Relaxed structures: Fd-3m Pd13Te3(111) on Fm-3m Cu(111)

1 cell of Pd13Te3(111) on 12 of Cu(111), with [1-10] along [1-21]; the film is strained by −3.0% and −3.0% in the plane and +3.7% along its normal. The learned potential PET-MAD placed the film on the substrate, for up to three pairs of terminations. DFT then relaxed up to 6 Å on each side of the interface, with the rest of the substrate held and the rest of the film rigid, and the same atoms of each slab alone.

The interface (72 Cu, 52 Pd and 12 Te atoms), relaxed in r2SCAN+rVV10:
136
Lattice="0 8.7432 0 -7.5718 -4.3716 0 0 0 40.32" pbc="T T F"
Cu -5.047 -1.462 7.247
Cu -6.309 0.724 7.247
Cu -3.785 0.724 7.247
Cu -1.261 0.724 7.247
Cu -5.047 2.909 7.247
Cu -2.523 2.909 7.247
Cu 0.001 2.909 7.247
Cu -6.309 5.095 7.247
Cu -3.785 5.095 7.247
Cu -1.261 5.095 7.247
Cu -2.523 7.281 7.247
Cu 0.001 7.281 7.247
Cu -6.31 -0.734 9.274
Cu -3.786 -0.734 9.274
Cu -5.048 1.452 9.274
Cu -2.524 1.452 9.274
Cu 0 1.452 9.274
Cu -6.31 3.638 9.274
Cu -3.786 3.638 9.274
Cu -1.262 3.638 9.274
Cu -5.048 5.823 9.274
Cu -2.524 5.823 9.274
Cu 0 5.823 9.274
Cu -1.262 8.009 9.274
Cu -7.567 -4.369 11.307
Cu -6.305 -2.184 11.307
Cu -3.781 -2.184 11.307
Cu -7.567 0.002 11.307
Cu -5.043 0.002 11.307
Cu -2.519 0.002 11.307
Cu -6.305 2.188 11.307
Cu -3.781 2.188 11.307
Cu -1.257 2.188 11.307
Cu -5.043 4.374 11.307
Cu -2.519 4.374 11.307
Cu -1.257 6.559 11.307
Cu -5.046 -1.442 13.348
Cu -5.053 2.913 13.348
Cu -3.785 5.104 13.342
Cu -1.252 5.098 13.347
Cu -6.314 -3.644 13.353
Cu -7.56 -1.46 13.359
Cu -2.523 -1.448 13.353
Cu -6.309 0.735 13.362
Cu -3.784 0.742 13.367
Cu -1.262 0.734 13.363
Cu -2.517 2.917 13.352
Cu -0.009 7.285 13.364
Cu -7.565 -2.925 15.428
Cu -5.051 -2.889 15.367
Cu -6.301 -0.717 15.423
Cu -3.774 -0.712 15.397
Cu -1.264 -0.719 15.428
Cu -7.559 1.452 15.427
Cu -5.049 1.457 15.427
Cu -2.509 1.463 15.43
Cu -6.323 3.637 15.396
Cu -3.792 3.627 15.366
Cu -1.237 3.629 15.394
Cu -2.494 5.827 15.364
Cu -2.574 4.318 17.339
Cu -5.054 4.446 17.338
Cu -3.701 6.527 17.346
Cu -6.35 -2.186 17.461
Cu -7.566 0.011 17.485
Cu -5.05 -0.008 17.478
Cu -2.559 -0.022 17.495
Cu -3.755 2.149 17.469
Cu -6.293 2.18 17.48
Cu -1.251 2.225 17.493
Cu -7.527 4.348 17.5
Cu -1.231 6.596 17.46
Pd -4.883 -1.704 19.438
Pd -4.927 3.187 19.444
Pd -1.568 5.085 19.441
Pd -1.271 0.733 19.509
Pd -7.491 -1.334 19.779
Pd -3.942 0.741 19.779
Pd -7.524 2.784 19.777
Te -3.793 5.104 20.611
Pd -6.42 -3.647 20.989
Pd -2.481 -1.357 21.006
Te -6.318 0.743 20.97
Pd -2.49 2.828 20.984
Te -1.262 0.757 22.125
Pd -5.104 -1.374 22.176
Pd -5.092 2.867 22.187
Pd -1.189 5.112 22.176
Pd -3.635 0.745 22.892
Pd -0.087 2.799 22.929
Pd -0.089 7.439 22.895
Pd -3.789 5.129 23.059
Pd -6.317 0.746 23.827
Pd -2.557 7.264 24.048
Pd -2.567 2.985 24.061
Pd -6.256 5.115 24.062
Te -5.057 -1.438 24.897
Pd -1.269 0.747 24.898
Te -5.056 2.933 24.897
Te -1.271 5.119 24.896
Pd -7.513 -1.324 25.768
Pd -3.925 0.75 25.767
Pd -7.515 2.817 25.768
Pd -3.795 5.119 25.896
Pd -6.525 -3.631 26.84
Pd -2.436 -1.255 26.839
Pd -2.423 2.757 26.84
Pd -6.317 0.747 27.071
Pd -4.994 -1.551 27.662
Pd -4.989 3.044 27.662
Pd -1.399 5.122 27.662
Te -1.27 0.747 27.81
Pd -3.774 0.749 28.703
Pd -0.016 2.918 28.7
Te -3.793 5.118 28.731
Pd -0.017 7.323 28.701
Te -6.316 0.748 29.558
Pd -2.58 3.023 29.836
Pd -6.213 5.119 29.834
Pd -2.582 7.217 29.837
Pd -1.267 0.748 30.36
Pd -5.152 -1.271 30.462
Pd -5.147 2.765 30.466
Pd -1.073 5.121 30.464
Pd -3.794 5.119 31.518
Pd -3.67 0.747 31.672
Pd -0.066 2.83 31.669
Pd -0.063 7.413 31.671
Pd -6.314 0.749 32.218
Te -6.286 -3.621 32.63
Te -2.538 -1.464 32.629
Te -2.54 2.955 32.629
Pd -5.063 -1.41 33.13
Pd -1.267 0.748 33.145
Pd -5.064 2.912 33.136
Pd -1.236 5.117 33.136

The strained slab of Fd-3m Pd13Te3(111) alone (52 Pd and 12 Te atoms), relaxed in r2SCAN+rVV10:
64
Lattice="0 8.7432 0 -7.5718 -4.3716 0 0 0 26.88" pbc="T T F"
Pd -5.034 -1.548 6.59
Pd -1.286 0.738 6.618
Pd -5.022 3.008 6.579
Pd -1.391 5.091 6.59
Te -3.812 5.104 7.2
Pd -7.55 -1.37 7.405
Pd -3.891 0.724 7.38
Pd -7.566 2.847 7.378
Te -6.33 0.744 8.055
Pd -2.57 2.945 8.231
Pd -6.302 5.099 8.233
Pd -2.563 -1.476 8.257
Te -1.281 0.743 9.107
Pd -5.146 -1.314 9.373
Pd -5.149 2.786 9.369
Pd -1.131 5.111 9.373
Pd -3.809 5.109 9.761
Pd -3.564 0.74 10.183
Pd -0.142 2.715 10.203
Pd -0.142 7.507 10.183
Pd -6.329 0.743 11.02
Pd -2.634 3.07 11.187
Pd -6.161 5.106 11.188
Pd -2.631 7.149 11.172
Te -5.069 -1.446 12.067
Pd -1.281 0.739 12.068
Te -5.068 2.925 12.067
Te -1.284 5.11 12.066
Pd -7.526 -1.333 12.938
Pd -3.938 0.741 12.937
Pd -7.527 2.809 12.938
Pd -3.807 5.111 13.066
Pd -6.538 -3.64 14.01
Pd -2.448 -1.263 14.009
Pd -2.435 2.749 14.009
Pd -6.33 0.739 14.241
Pd -5.006 -1.559 14.832
Pd -5.001 3.035 14.832
Pd -1.411 5.113 14.832
Te -1.282 0.739 14.98
Pd -3.787 0.741 15.873
Pd -0.028 2.91 15.87
Te -3.805 5.11 15.901
Pd -0.029 7.314 15.871
Te -6.328 0.74 16.728
Pd -2.593 3.015 17.006
Pd -6.225 5.11 17.004
Pd -2.595 7.208 17.008
Pd -1.279 0.739 17.529
Pd -5.164 -1.279 17.632
Pd -5.16 2.757 17.636
Pd -1.085 5.112 17.634
Pd -3.806 5.111 18.688
Pd -3.682 0.738 18.842
Pd -0.078 2.821 18.839
Pd -0.076 7.404 18.841
Pd -6.327 0.741 19.388
Te -6.299 -3.63 19.8
Te -2.55 -1.473 19.799
Te -2.552 2.947 19.798
Pd -5.075 -1.419 20.3
Pd -1.279 0.739 20.315
Pd -5.076 2.903 20.306
Pd -1.248 5.109 20.306

The interface (72 Cu, 52 Pd and 12 Te atoms), relaxed in r2SCAN+rVV10:
136
Lattice="0 8.7432 0 -7.5718 -4.3716 0 0 0 40.32" pbc="T T F"
Cu -5.047 -1.462 7.111
Cu -6.309 0.724 7.111
Cu -3.785 0.724 7.111
Cu -1.261 0.724 7.111
Cu -5.047 2.909 7.111
Cu -2.523 2.909 7.111
Cu 0.001 2.909 7.111
Cu -6.309 5.095 7.111
Cu -3.785 5.095 7.111
Cu -1.261 5.095 7.111
Cu -2.523 7.281 7.111
Cu 0.001 7.281 7.111
Cu -6.31 -0.734 9.138
Cu -3.786 -0.734 9.138
Cu -5.048 1.452 9.138
Cu -2.524 1.452 9.138
Cu 0 1.452 9.138
Cu -6.31 3.638 9.138
Cu -3.786 3.638 9.138
Cu -1.262 3.638 9.138
Cu -5.048 5.823 9.138
Cu -2.524 5.823 9.138
Cu 0 5.823 9.138
Cu -1.262 8.009 9.138
Cu -7.567 -4.369 11.171
Cu -6.305 -2.184 11.171
Cu -3.781 -2.184 11.171
Cu -7.567 0.002 11.171
Cu -5.043 0.002 11.171
Cu -2.519 0.002 11.171
Cu -6.305 2.188 11.171
Cu -3.781 2.188 11.171
Cu -1.257 2.188 11.171
Cu -5.043 4.374 11.171
Cu -2.519 4.374 11.171
Cu -1.257 6.559 11.171
Cu -6.31 -3.642 13.204
Cu -5.048 -1.452 13.239
Cu -7.57 -1.441 13.223
Cu -6.303 0.73 13.217
Cu -3.766 0.717 13.221
Cu -1.262 0.731 13.219
Cu -5.035 2.91 13.215
Cu -2.521 2.912 13.248
Cu -3.796 5.09 13.218
Cu -1.264 5.092 13.216
Cu -2.526 7.276 13.22
Cu 0.001 7.285 13.209
Cu -7.563 -2.886 15.223
Cu -4.997 1.433 15.233
Cu -6.291 3.622 15.233
Cu -2.55 5.78 15.243
Cu -0.004 5.822 15.247
Cu -6.307 -0.698 15.304
Cu -3.752 -0.743 15.295
Cu -2.5 1.436 15.311
Cu -3.784 3.633 15.318
Cu -1.266 3.657 15.316
Cu -5.07 5.81 15.264
Cu -1.261 8.008 15.254
Cu -7.547 -4.309 17.185
Cu -6.217 2.092 17.204
Cu -1.375 6.495 17.213
Cu -6.308 -2.125 17.299
Cu -4.949 -0.038 17.327
Cu -3.757 2.146 17.341
Cu -1.191 2.176 17.303
Cu -3.844 6.489 17.253
Cu -5.067 4.349 17.358
Cu -0.048 4.382 17.392
Cu -2.45 0.023 17.469
Cu -2.559 4.341 17.477
Pd -0.008 7.247 19.068
Pd -6.383 -3.475 19.429
Pd -2.826 -1.598 19.417
Pd -6.222 0.497 19.449
Pd -2.371 2.574 19.433
Pd -4.964 2.907 19.496
Pd -1.329 4.955 19.744
Pd -1.313 0.414 20.416
Te -5.129 -1.545 20.472
Pd -3.951 0.778 21.048
Pd -3.883 4.898 21.04
Pd -0.14 2.831 21.182
Te -0.301 6.943 21.514
Te -2.66 2.828 22.076
Pd -6.566 4.771 22.217
Pd -2.733 -1.507 22.3
Pd -6.413 0.645 22.331
Pd -5.317 -1.697 22.982
Pd -1.544 0.814 23.146
Pd -4.979 2.797 23.081
Pd -1.511 4.861 23.054
Pd -4.046 0.467 24.116
Pd -0.1 2.812 24.229
Pd -4.003 5.061 24.192
Pd -0.175 7.177 24.157
Te -6.492 0.602 25.055
Pd -2.704 2.787 25.056
Te -6.492 4.973 25.055
Te -2.707 7.159 25.054
Pd -1.379 0.486 25.926
Pd -5.361 2.79 25.925
Pd -1.377 5.088 25.926
Pd -5.23 -1.584 26.055
Pd -3.871 0.785 26.997
Pd -0.389 2.78 26.998
Pd -3.858 4.797 26.998
Pd -0.181 7.159 27.229
Pd -6.425 -3.659 27.82
Pd -2.834 -1.581 27.82
Pd -6.429 0.489 27.82
Te -2.705 2.787 27.968
Te -5.228 -1.585 28.881
Pd -1.45 0.617 28.852
Pd -5.213 2.789 28.854
Pd -1.45 4.962 28.851
Te -0.179 7.161 29.727
Pd -4.015 0.516 29.948
Pd -0.08 2.787 29.949
Pd -4.014 5.063 29.951
Pd -6.58 0.761 30.617
Pd -2.703 2.788 30.561
Pd -6.577 4.815 30.623
Pd -2.518 7.162 30.621
Pd -5.227 -1.584 31.743
Pd -1.492 0.703 31.803
Pd -5.119 2.789 31.805
Pd -1.492 4.88 31.797
Pd -0.18 7.163 32.406
Te -3.944 0.632 32.681
Te -0.21 2.792 32.69
Te -3.942 4.94 32.688
Pd -6.477 0.598 33.281
Pd -6.477 4.989 33.286
Pd -2.715 7.162 33.284

The strained slab of Fd-3m Pd13Te3(111) alone (52 Pd and 12 Te atoms), relaxed in r2SCAN+rVV10:
64
Lattice="0 8.7432 0 -7.5718 -4.3716 0 0 0 28" pbc="T T F"
Pd -0.201 7.133 6.727
Pd -6.455 -3.698 7.474
Pd -2.831 -1.607 7.483
Pd -6.456 0.486 7.484
Pd -2.722 2.768 7.589
Te -5.247 -1.605 8.131
Pd -1.4 0.481 8.351
Pd -5.364 2.769 8.351
Pd -1.397 5.062 8.355
Pd -3.993 0.566 9.182
Pd -0.169 2.766 9.169
Pd -4 4.978 9.168
Te -0.196 7.143 9.253
Te -2.716 2.777 10.073
Pd -6.562 0.694 10.327
Pd -6.569 4.848 10.323
Pd -2.598 7.148 10.327
Pd -5.247 -1.605 10.716
Pd -1.574 0.791 11.155
Pd -5.007 2.773 11.154
Pd -1.574 4.755 11.164
Pd -0.199 7.138 12.049
Pd -4.069 0.435 12.127
Pd -0.026 2.768 12.154
Pd -4.069 5.102 12.153
Te -6.506 0.586 13.046
Pd -2.718 2.771 13.047
Te -6.505 4.957 13.046
Te -2.72 7.143 13.045
Pd -1.392 0.469 13.917
Pd -5.375 2.774 13.916
Pd -1.391 5.071 13.917
Pd -5.244 -1.6 14.045
Pd -3.885 0.769 14.988
Pd -0.403 2.764 14.989
Pd -3.872 4.781 14.988
Pd -0.195 7.143 15.22
Pd -6.438 -3.676 15.811
Pd -2.848 -1.598 15.81
Pd -6.443 0.473 15.811
Te -2.719 2.771 15.959
Pd -1.464 0.601 16.843
Pd -5.227 2.773 16.845
Pd -1.464 4.946 16.842
Te -5.241 -1.601 16.872
Te -0.192 7.144 17.718
Pd -4.029 0.5 17.938
Pd -0.094 2.771 17.94
Pd -4.028 5.046 17.942
Pd -6.593 0.745 18.608
Pd -2.717 2.772 18.551
Pd -6.591 4.799 18.614
Pd -2.532 7.146 18.611
Pd -5.241 -1.6 19.734
Pd -1.506 0.686 19.794
Pd -5.132 2.772 19.796
Pd -1.506 4.864 19.788
Pd -0.194 7.147 20.397
Te -3.958 0.616 20.671
Te -0.223 2.776 20.68
Te -3.955 4.923 20.678
Pd -6.491 0.582 21.272
Pd -6.49 4.972 21.277
Pd -2.729 7.145 21.275

The interface (72 Cu, 52 Pd and 12 Te atoms), relaxed in r2SCAN+rVV10:
136
Lattice="0 8.7432 0 -7.5718 -4.3716 0 0 0 40.32" pbc="T T F"
Cu -5.047 -1.462 7.128
Cu -6.309 0.724 7.128
Cu -3.785 0.724 7.128
Cu -1.261 0.724 7.128
Cu -5.047 2.909 7.128
Cu -2.523 2.909 7.128
Cu 0.001 2.909 7.128
Cu -6.309 5.095 7.128
Cu -3.785 5.095 7.128
Cu -1.261 5.095 7.128
Cu -2.523 7.281 7.128
Cu 0.001 7.281 7.128
Cu -6.31 -0.734 9.156
Cu -3.786 -0.734 9.156
Cu -5.048 1.452 9.156
Cu -2.524 1.452 9.156
Cu 0 1.452 9.156
Cu -6.31 3.638 9.156
Cu -3.786 3.638 9.156
Cu -1.262 3.638 9.156
Cu -5.048 5.823 9.156
Cu -2.524 5.823 9.156
Cu 0 5.823 9.156
Cu -1.262 8.009 9.156
Cu -7.567 -4.369 11.188
Cu -6.305 -2.184 11.188
Cu -3.781 -2.184 11.188
Cu -7.567 0.002 11.188
Cu -5.043 0.002 11.188
Cu -2.519 0.002 11.188
Cu -6.305 2.188 11.188
Cu -3.781 2.188 11.188
Cu -1.257 2.188 11.188
Cu -5.043 4.374 11.188
Cu -2.519 4.374 11.188
Cu -1.257 6.559 11.188
Cu -6.316 -3.637 13.238
Cu -5.048 -1.458 13.235
Cu -6.304 0.733 13.23
Cu -3.781 0.732 13.237
Cu -1.265 0.732 13.237
Cu -7.568 2.919 13.236
Cu -5.045 2.924 13.238
Cu -2.526 2.919 13.249
Cu -0.008 2.919 13.234
Cu -3.788 5.099 13.24
Cu -1.261 5.101 13.236
Cu -2.52 7.283 13.236
Cu -6.317 -0.735 15.262
Cu -3.775 -0.734 15.27
Cu -1.263 -0.726 15.281
Cu -7.565 1.453 15.269
Cu -5.034 1.468 15.274
Cu -2.513 1.457 15.303
Cu -0.011 1.464 15.29
Cu -6.299 3.65 15.284
Cu -3.78 3.636 15.315
Cu -1.272 3.642 15.304
Cu -5.052 5.819 15.283
Cu -2.524 5.807 15.286
Cu -5.096 -0.031 17.249
Cu -6.285 -2.193 17.306
Cu -3.786 -2.149 17.292
Cu -2.492 -0.008 17.335
Cu -0.004 0.017 17.302
Cu -6.28 2.168 17.297
Cu -5.051 4.342 17.35
Cu -0.012 4.409 17.309
Cu -1.29 6.529 17.284
Cu -3.795 2.167 17.362
Cu -1.266 2.184 17.375
Cu -2.512 4.362 17.394
Pd -7.471 -1.356 19.43
Pd -3.953 0.528 19.38
Pd -3.794 5.247 19.442
Pd -0.033 7.231 19.371
Pd -2.587 2.824 19.521
Te -6.337 -3.644 19.903
Te -2.49 -1.385 20.369
Te -6.325 0.804 20.448
Pd -1.341 5.031 20.732
Pd -1.194 0.79 20.936
Pd -5.053 3.027 20.903
Pd -5.084 -1.496 21.154
Pd -3.697 0.931 22.092
Pd -0.21 2.997 22.179
Pd -3.658 4.97 22.187
Pd -0.057 7.187 22.235
Pd -6.306 -3.578 22.696
Pd -2.676 -1.393 23.004
Pd -6.198 0.632 23.058
Te -2.545 2.906 23.07
Te -5.102 -1.549 23.94
Pd -1.217 0.731 23.933
Pd -5.091 2.984 23.926
Pd -1.268 5.126 23.939
Te -0.008 7.294 24.851
Pd -7.451 -1.453 25
Pd -3.861 0.626 25.001
Pd -3.856 5.222 25
Pd -2.532 2.923 25.591
Pd -6.429 0.914 25.82
Pd -6.414 4.924 25.82
Pd -2.324 7.301 25.82
Pd -5.058 -1.447 26.763
Pd -1.335 0.851 26.89
Pd -4.924 2.921 26.89
Pd -1.338 4.996 26.892
Te -3.794 0.737 27.764
Te -0.009 2.922 27.763
Te -3.795 5.109 27.764
Pd -0.007 7.294 27.765
Pd -6.233 -3.486 28.632
Pd -2.703 -1.447 28.633
Pd -6.232 0.588 28.632
Pd -2.532 2.924 28.763
Pd -1.144 0.521 29.631
Pd -5.304 2.922 29.634
Pd -1.145 5.324 29.63
Pd -5.055 -1.45 30.078
Pd -3.708 0.884 30.447
Pd -0.177 2.923 30.448
Pd -3.707 4.963 30.447
Te -0.009 7.292 30.745
Pd -6.299 -3.607 31.57
Pd -2.563 -1.446 31.573
Pd -6.299 0.711 31.57
Te -2.53 2.921 31.803
Pd -1.291 0.784 32.436
Pd -4.995 2.924 32.438
Pd -1.295 5.06 32.434
Te -5.056 -1.448 32.654
Pd -7.494 -1.447 33.204
Pd -3.829 0.662 33.203
Pd -3.832 5.185 33.203
Pd -0.001 7.293 33.248

The strained slab of Fd-3m Pd13Te3(111) alone (52 Pd and 12 Te atoms), relaxed in r2SCAN+rVV10:
64
Lattice="0 8.7432 0 -7.5718 -4.3716 0 0 0 26.88" pbc="T T F"
Pd -3.799 0.748 6.569
Pd -0.058 2.897 6.605
Pd -3.811 5.062 6.606
Pd -0.037 7.262 6.55
Te -6.338 -3.646 7.078
Te -2.579 -1.459 7.084
Te -6.319 0.701 7.087
Pd -2.556 2.902 7.477
Pd -1.223 0.623 8.044
Pd -5.195 2.918 8.045
Pd -1.236 5.188 8.03
Pd -5.076 -1.465 8.133
Pd -3.726 0.876 9.256
Pd -0.246 2.901 9.289
Pd -3.709 4.902 9.29
Pd -0.042 7.255 9.369
Pd -6.287 -3.564 9.855
Pd -2.666 -1.484 9.872
Pd -6.298 0.613 9.873
Te -2.57 2.875 10.166
Te -5.076 -1.466 10.987
Pd -1.272 0.676 11.001
Pd -5.122 2.901 11.002
Pd -1.28 5.108 10.999
Te -0.029 7.275 11.91
Pd -7.472 -1.471 12.059
Pd -3.881 0.607 12.06
Pd -3.877 5.204 12.059
Pd -2.552 2.904 12.651
Pd -6.449 0.895 12.88
Pd -6.434 4.905 12.88
Pd -2.344 7.282 12.88
Pd -5.078 -1.466 13.823
Pd -1.355 0.833 13.95
Pd -4.945 2.902 13.95
Pd -1.358 4.977 13.951
Te -3.815 0.718 14.823
Te -0.03 2.904 14.823
Te -3.816 5.09 14.824
Pd -0.028 7.275 14.825
Pd -6.253 -3.505 15.691
Pd -2.724 -1.466 15.692
Pd -6.253 0.569 15.692
Pd -2.552 2.905 15.823
Pd -1.164 0.502 16.691
Pd -5.324 2.904 16.693
Pd -1.166 5.305 16.69
Pd -5.076 -1.469 17.138
Pd -3.729 0.865 17.507
Pd -0.198 2.904 17.508
Pd -3.728 4.944 17.506
Te -0.029 7.273 17.805
Pd -6.319 -3.626 18.63
Pd -2.584 -1.465 18.632
Pd -6.319 0.692 18.63
Te -2.55 2.902 18.863
Pd -1.312 0.765 19.495
Pd -5.016 2.905 19.498
Pd -1.316 5.041 19.493
Te -5.076 -1.467 19.713
Pd -7.515 -1.466 20.264
Pd -3.849 0.643 20.263
Pd -3.853 5.166 20.263
Pd -0.022 7.274 20.307
